Relaxed structures from a DFT study of these cases:
- interstitial C in W5Si3 (I4/mcm)
- off-center C on Si's site in W5Si3 (I4/mcm)
- off-center C on W's site in W5Si3 (I4/mcm)

They can include metastable forms and reference structures, such as a clean host or a free molecule. Learned potentials proposed many of the starting structures, and made any amorphous part.

A periodic cell (CSi72W119), relaxed in r2SCAN:
192
Lattice="9.6167 9.6167 0 9.6167 -9.6167 0 0 9.6167 -14.8322" pbc="T T T"
W 8.887 2.17 -14.822
Si 11.227 3.197 -14.822
W 6.957 4.086 -14.823
W 12.258 5.533 -14.821
Si 7.997 6.421 -14.824
W 5.526 6.948 -14.82
W 15.133 6.951 -14.822
W 10.336 7.457 -14.823
Si 12.804 7.998 -14.824
W 7.459 8.89 -14.83
W 17.074 8.89 -14.821
W 2.136 10.348 -14.817
Si 16.039 11.235 -14.826
W 8.908 11.748 -14.823
W 4.079 12.268 -14.828
W 6.917 13.702 -14.823
W 10.283 17.175 -14.808
W 9.629 14.421 -13.965
Si 9.599 0.045 -13.574
Si 4.797 4.802 -13.605
W 9.612 4.811 -13.575
Si 14.402 4.81 -13.586
W 4.796 9.612 -13.595
Si 9.616 9.602 -13.592
W 14.423 9.615 -13.597
Si 8.017 12.832 -12.467
Si 11.203 16.021 -12.485
Si 12.803 1.617 -12.354
W 5.535 2.665 -12.354
W 16.573 5.537 -12.373
W 4.064 6.954 -12.372
W 18.51 7.472 -12.385
Si 6.417 8 -12.357
Si 16.037 8.003 -12.379
W 2.146 8.885 -12.354
W 7.461 10.35 -12.362
Si 12.809 11.237 -12.387
W 10.342 11.778 -12.382
W 5.534 12.271 -12.358
W 12.26 13.71 -12.396
W 7.46 0.734 -12.346
W 10.339 2.164 -12.334
Si 8.002 3.201 -12.336
W 12.267 4.09 -12.34
W 6.954 5.532 -12.349
Si 11.222 6.422 -12.336
W 13.691 6.958 -12.344
W 8.886 7.464 -12.344
W 11.763 8.89 -12.348
W 9.61 14.433 -11.282
Si 9.614 0.005 -11.12
Si 4.802 4.809 -11.132
W 9.611 4.813 -11.076
Si 14.429 4.808 -11.123
W 4.804 9.614 -11.126
Si 9.615 9.623 -11.126
W 14.421 9.618 -11.125
Si 11.221 12.821 -9.951
W 10.341 -2.152 -9.914
W 7.467 -0.729 -9.892
W 11.765 0.731 -9.878
Si 6.421 1.616 -9.88
W 8.889 2.159 -9.862
W 4.076 2.661 -9.895
W 13.695 2.658 -9.882
Si 11.224 3.202 -9.854
W 6.96 4.085 -9.867
W 16.582 4.077 -9.906
W 2.652 5.532 -9.916
W 12.271 5.534 -9.866
Si 8.003 6.419 -9.854
Si 17.625 6.416 -9.938
W 5.53 6.956 -9.888
W 15.155 6.961 -9.89
W 10.34 7.464 -9.867
Si 3.19 8.001 -9.903
Si 12.808 8.003 -9.876
W 7.467 8.888 -9.886
W 11.767 10.349 -9.893
Si 6.421 11.228 -9.904
W 8.89 11.776 -9.908
Si 4.808 4.808 -8.654
Si 14.427 4.807 -8.655
W 4.809 9.611 -8.653
Si 9.618 9.617 -8.654
W 14.425 9.618 -8.652
W 9.621 14.427 -8.741
Si 9.617 0.004 -8.65
W 9.619 4.814 -8.562
Si 1.613 6.419 -7.452
Si 8.014 12.815 -7.452
W 8.897 -2.152 -7.438
Si 6.427 -1.613 -7.426
W 11.767 -0.728 -7.42
W 7.466 0.733 -7.411
Si 12.816 1.611 -7.403
W 10.347 2.16 -7.391
W 5.541 2.658 -7.413
W 15.161 2.655 -7.429
Si 8.016 3.207 -7.353
W 2.655 4.084 -7.439
W 12.27 4.078 -7.398
W 6.966 5.533 -7.392
W 16.585 5.534 -7.441
Si 11.229 6.418 -7.358
W 4.084 6.955 -7.421
W 13.7 6.957 -7.417
W 8.891 7.461 -7.396
Si 6.427 7.999 -7.405
W 11.769 8.89 -7.414
W 7.47 10.342 -7.424
Si 12.813 11.233 -7.426
W 10.346 11.771 -7.439
W 9.622 -4.808 -6.227
W 4.808 -0.001 -6.179
Si 9.618 0.005 -6.178
W 14.432 -0.009 -6.181
Si 4.812 4.805 -6.178
Si 14.437 4.802 -6.189
Si 9.617 9.617 -6.181
W 9.623 4.819 -6.01
Si 8.011 -3.197 -4.967
W 10.345 -2.154 -4.959
W 7.469 -0.729 -4.951
Si 16.05 1.609 -4.954
W 13.709 2.649 -4.957
W 4.08 2.657 -4.951
Si 1.613 3.195 -4.966
W 16.591 4.081 -4.965
W 2.657 5.531 -4.958
W 15.159 6.957 -4.965
W 11.767 10.341 -4.952
W 8.898 11.768 -4.963
Si 12.814 -1.619 -4.947
W 11.774 0.727 -4.947
Si 6.419 1.61 -4.913
W 8.884 2.161 -4.93
W 6.966 4.073 -4.929
W 12.295 5.526 -4.933
W 5.543 6.952 -4.944
W 10.342 7.467 -4.93
Si 12.812 7.997 -4.927
W 7.475 8.878 -4.935
Si 11.216 3.207 -4.847
Si 8.021 6.4 -4.814
W 9.618 -4.809 -3.728
W 4.803 -0.01 -3.705
Si 9.612 -0.012 -3.714
W 14.436 -0.009 -3.711
Si 4.799 4.8 -3.709
Si 14.465 4.803 -3.724
Si 9.619 9.625 -3.708
W 9.609 4.799 -3.358
W 6.974 -4.087 -2.479
Si 11.23 -3.199 -2.48
W 13.697 -2.66 -2.476
W 8.895 -2.159 -2.48
Si 6.432 -1.613 -2.472
W 11.764 -0.732 -2.477
W 7.469 0.742 -2.472
W 17.09 0.718 -2.473
Si 3.194 1.615 -2.473
Si 12.825 1.577 -2.458
W 10.325 2.13 -2.484
W 0.727 2.157 -2.48
W 15.164 2.644 -2.48
W 5.543 2.656 -2.47
Si 17.626 3.192 -2.479
W 12.352 4.011 -2.518
W 2.647 4.081 -2.482
W 6.92 5.5 -2.455
Si 11.322 6.419 -2.55
W 13.735 6.941 -2.473
Si 6.44 7.988 -2.463
W 11.752 8.896 -2.469
W 8.937 7.478 -2.433
Si 8.044 3.234 -2.211
W 9.615 -4.808 -1.235
W 4.797 -0.011 -1.233
Si 9.612 -0.027 -1.237
W 14.438 -0.016 -1.237
Si 4.769 4.803 -1.232
Si 14.447 4.796 -1.24
Si 9.607 9.657 -1.229
C 10.189 5.718 -1.089
Si 11.205 3.178 -0.249
Si 7.969 6.381 -0.185
W 12.246 5.489 -0.081
Si 3.175 -1.628 -0.017
W 11.761 0.715 -0.001
Si 6.414 1.604 -0.014
W 13.694 2.645 -0.004
